Relaxed point defects in Na5In4I9 (I4/mmm)

Each is one defect in a periodic cell, named by the atoms that it adds and removes. Nearby atoms may have rearranged, and its site needn't be the most stable one. Unless it was free, the lattice is the bulk crystal's, which may come from another functional.

One interstitial H atom (HI27In12Na15, charge +1), loosely relaxed in r2SCAN+rVV10:
55
Lattice="0 14.0891 0 -14.0891 0 0 -7.0445 7.0445 9.9976" pbc="T T T"
I -2.371 2.371 0.004
I -6.967 2.787 0.032
In -14.065 4.677 0.004
I -6.955 11.281 0.031
I -2.371 11.711 0.005
In -4.874 14.081 0.003
In -9.837 14.086 0.065
I -9.77 14.08 3.006
I -14.119 4.4 3.349
I -9.403 4.668 3.312
I -4.685 4.689 3.289
Na -7.054 7.044 3.343
I -9.404 9.417 3.309
I -4.678 9.396 3.294
I -14.113 9.697 3.349
Na -16.393 11.78 3.349
In -6.996 11.775 3.286
I -14.049 14.094 3.283
I -4.344 14.087 3.317
In -7.003 16.394 3.287
In -16.377 7.046 3.364
In -11.791 7.045 3.357
Na -16.396 16.397 3.351
Na -11.802 11.716 3.477
Na -11.801 16.463 3.471
Na -4.744 4.719 6.496
Na -4.758 9.389 6.504
In -9.303 14.111 6.505
Na -14.094 14.091 6.646
In -4.753 14.09 6.645
Na -9.373 4.74 6.657
I -11.423 7.049 6.681
I -7.051 7.049 6.674
I -16.82 7.058 6.701
In -14.106 9.332 6.739
Na -9.377 9.355 6.656
I -7.078 11.424 6.704
I -16.453 11.741 6.677
I -11.711 11.774 6.674
I -16.451 16.441 6.683
I -11.718 16.427 6.67
I -7.065 16.77 6.709
In -14.11 4.767 6.751
H -15.241 7.017 9.709
I -9.415 14.071 9.837
I -18.642 9.259 9.926
I -18.658 18.924 9.917
Na -7.273 7.041 9.984
Na -11.666 11.814 9.979
Na -16.286 11.891 9.994
I -18.488 14.085 9.996
I -13.965 14.08 9.995
Na -16.286 16.276 9.994
Na -11.654 16.338 9.983
In -21.115 16.435 9.988

One interstitial H atom (HI27In12Na15, charge -1), loosely relaxed in r2SCAN+rVV10:
55
Lattice="0 14.0891 0 -14.0891 0 0 -7.0445 7.0445 9.9976" pbc="T T T"
I -2.38 2.338 0.016
Na -9.441 4.759 0.038
Na -4.653 4.756 0.038
Na -9.441 9.324 0.029
Na -4.655 9.334 0.037
I -2.382 11.748 0.007
Na -14.089 14.085 0.005
I -11.496 7.038 0.064
In -8.922 14.084 0.228
In -5.148 14.09 0.25
H -7.043 14.089 1.662
In -7.047 12.192 3.083
In -7.04 15.965 3.1
Na -16.37 2.4 3.307
Na -11.807 2.409 3.302
I -14.083 4.452 3.279
I -9.382 4.661 3.342
I -4.706 4.658 3.34
Na -7.04 7.045 3.322
I -9.386 9.429 3.317
I -4.695 9.426 3.324
I -14.086 9.66 3.331
Na -16.377 11.696 3.312
Na -11.8 11.693 3.302
I -14.09 14.09 3.336
In -11.69 7.054 3.425
In -2.38 7.056 3.373
I -9.895 14.095 3.357
I -4.206 14.094 3.407
In -14.087 4.772 6.626
In -14.091 9.317 6.647
I -7.039 11.413 6.587
I -7.041 16.756 6.624
Na -9.359 4.716 6.662
Na -4.727 4.725 6.656
I -16.761 7.039 6.71
I -7.045 7.044 6.662
Na -9.364 9.36 6.655
Na -4.724 9.357 6.65
I -16.435 11.733 6.668
I -11.735 11.732 6.662
Na -14.086 14.085 6.651
In -9.315 14.088 6.682
In -4.775 14.084 6.717
I -16.432 16.43 6.662
I -11.741 16.438 6.653
I -11.42 7.036 6.76
In -7.053 11.692 9.9
In -7.055 16.463 9.947
I -14.097 18.304 9.924
I -18.75 9.377 9.993
I -14.092 9.878 9.959
I -14.091 14.087 9.994
I -9.66 14.088 9.994
I -18.75 18.799 9.991

One interstitial H atom (HI27In12Na15, atomic moments summing to 0.7 μB), loosely relaxed in r2SCAN+rVV10:
55
Lattice="0 14.0891 0 -14.0891 0 0 -7.0445 7.0445 9.9976" pbc="T T T"
Na -14.075 0.025 0.025
I -11.655 2.319 0.027
I -2.402 2.319 0.021
Na -9.434 4.786 0.019
Na -4.635 4.782 0.007
Na -9.403 9.322 0.013
Na -4.667 9.324 0.016
I -11.631 11.804 0.035
I -2.417 11.795 0.026
I -11.533 7.087 0.206
I -2.497 7.096 0.233
In -5.023 14.083 0.247
In -8.966 14.072 0.356
H -7.156 14.201 1.667
In -7.03 16.01 2.975
I -14.133 4.49 3.137
I -14.14 9.54 3.101
In -7.037 12.071 3.089
Na -16.375 2.363 3.317
Na -11.827 2.388 3.307
I -9.366 4.615 3.303
I -4.762 4.59 3.297
Na -7.072 7.024 3.32
I -9.369 9.447 3.31
I -4.754 9.464 3.306
Na -16.377 11.706 3.319
Na -11.822 11.68 3.321
I -14.09 14.072 3.339
In -11.685 7.009 3.479
In -2.506 7.001 3.5
I -9.832 14.105 3.523
I -4.276 14.101 3.515
I -7.059 11.446 6.393
I -7.057 16.655 6.374
In -14.068 4.766 6.54
In -14.076 9.352 6.524
Na -9.354 4.71 6.657
Na -4.711 4.707 6.672
I -7.02 7.017 6.665
Na -9.357 9.352 6.657
Na -4.715 9.365 6.673
I -16.439 11.732 6.655
I -11.729 11.724 6.664
Na -14.091 14.09 6.65
I -16.44 16.444 6.664
I -11.731 16.443 6.673
In -18.862 14.066 6.791
In -9.347 14.071 6.807
I -11.448 7.052 6.947
I -16.662 7.056 6.957
I -14.102 9.838 9.798
In -7.01 11.687 9.845
In -7.001 16.589 9.824
I -14.101 18.361 9.797
I -14.083 14.089 9.995
